Computed properties of Cs3Rb2AuSbAs (R3m)

This crystal was derived from Cs3Rb2AuBi2 (R-3m; itself a constructed crystal) by replacing 50% of the Bi by Sb in an ordered pattern, then replacing Bi by As.

Structure relaxed by HSE06 in the program VASP. Relaxed separately: r2SCAN (VASP) and the machine-learned potential PET-OMAD-S.

Computing times, on virtual CPUs of a shared Intel Xeon server
Method | k-points | One run
HSE06 (VASP) | 3×3×3 | 6 min on 8 CPUs
r2SCAN (VASP) | 5×5×5 | 3.5 min on 2 CPUs
MS0 (VASP) | 5×5×5 | 4.2 min on 2 CPUs
mBJ (VASP) | 5×5×5 | 11 min on 1 CPU
DD-RSH-CAM (VASP) | 3×3×3 | 4.2 min on 8 CPUs
PET-OMAD-S | n/a | under 1 s on 1 CPU
One run is the wall time to compute the 8-atom cell from scratch, at fixed geometry with those k-points, plus any analysis of its bands, orbitals and charges, which differs between methods. One run of DD-RSH-CAM (VASP) leaves out the run for its permittivity. Semilocal runs correct the energies, forces and stresses of HSE06 (VASP) for a coarse k-mesh, and a single run's time leaves them out.

Spin-orbit coupling is left out of the properties listed below, though the crystal holds Sb. The HSE06 k-mesh is coarse, which can put its gap about 0.05 eV off.

Property | HSE06 | r2SCAN | PET-OMAD-S
Band gap (eV) | 1.41 | 1.31 | n/a
Formation energy (eV/atom) | −0.473 | −0.582 | −0.438
Volume per atom (Å³) | 41.41 | 40.88 | 38.79
Bulk modulus (GPa) | n/a | n/a | 16
Harmonic-mean electron mass (m_e) | 0.210 | 0.228 | n/a
Harmonic-mean hole mass (m_e) | 1.00 | 1.03 | n/a

In HSE06 the gap is indirect. mBJ in the program VASP disagrees on the harmonic-mean electron mass, giving 0.643 m_e. PBEsol+D3 in the program GPAW disagrees on the band gap, giving 0.70 eV.

At 0 K, PET-OMAD-S finds no imaginary vibration in a supercell of 32 atoms.

The crystal is trigonal (R3m). Its primitive cell in POSCAR format:
Cs3Rb2AuSbAs
1.0
3.1416 5.4414 0
-3.1416 5.4414 0
0 -3.6276 9.6904
Rb Cs Au Sb As
2 3 1 1 1
Direct
0.2809 0.2809 0.8426
0.712 0.712 0.136
0.9988 0.9988 0.9963
0.1359 0.1359 0.4077
0.8624 0.8624 0.5873
0.5059 0.5059 0.5177
0.4129 0.4129 0.2388
0.5912 0.5912 0.7737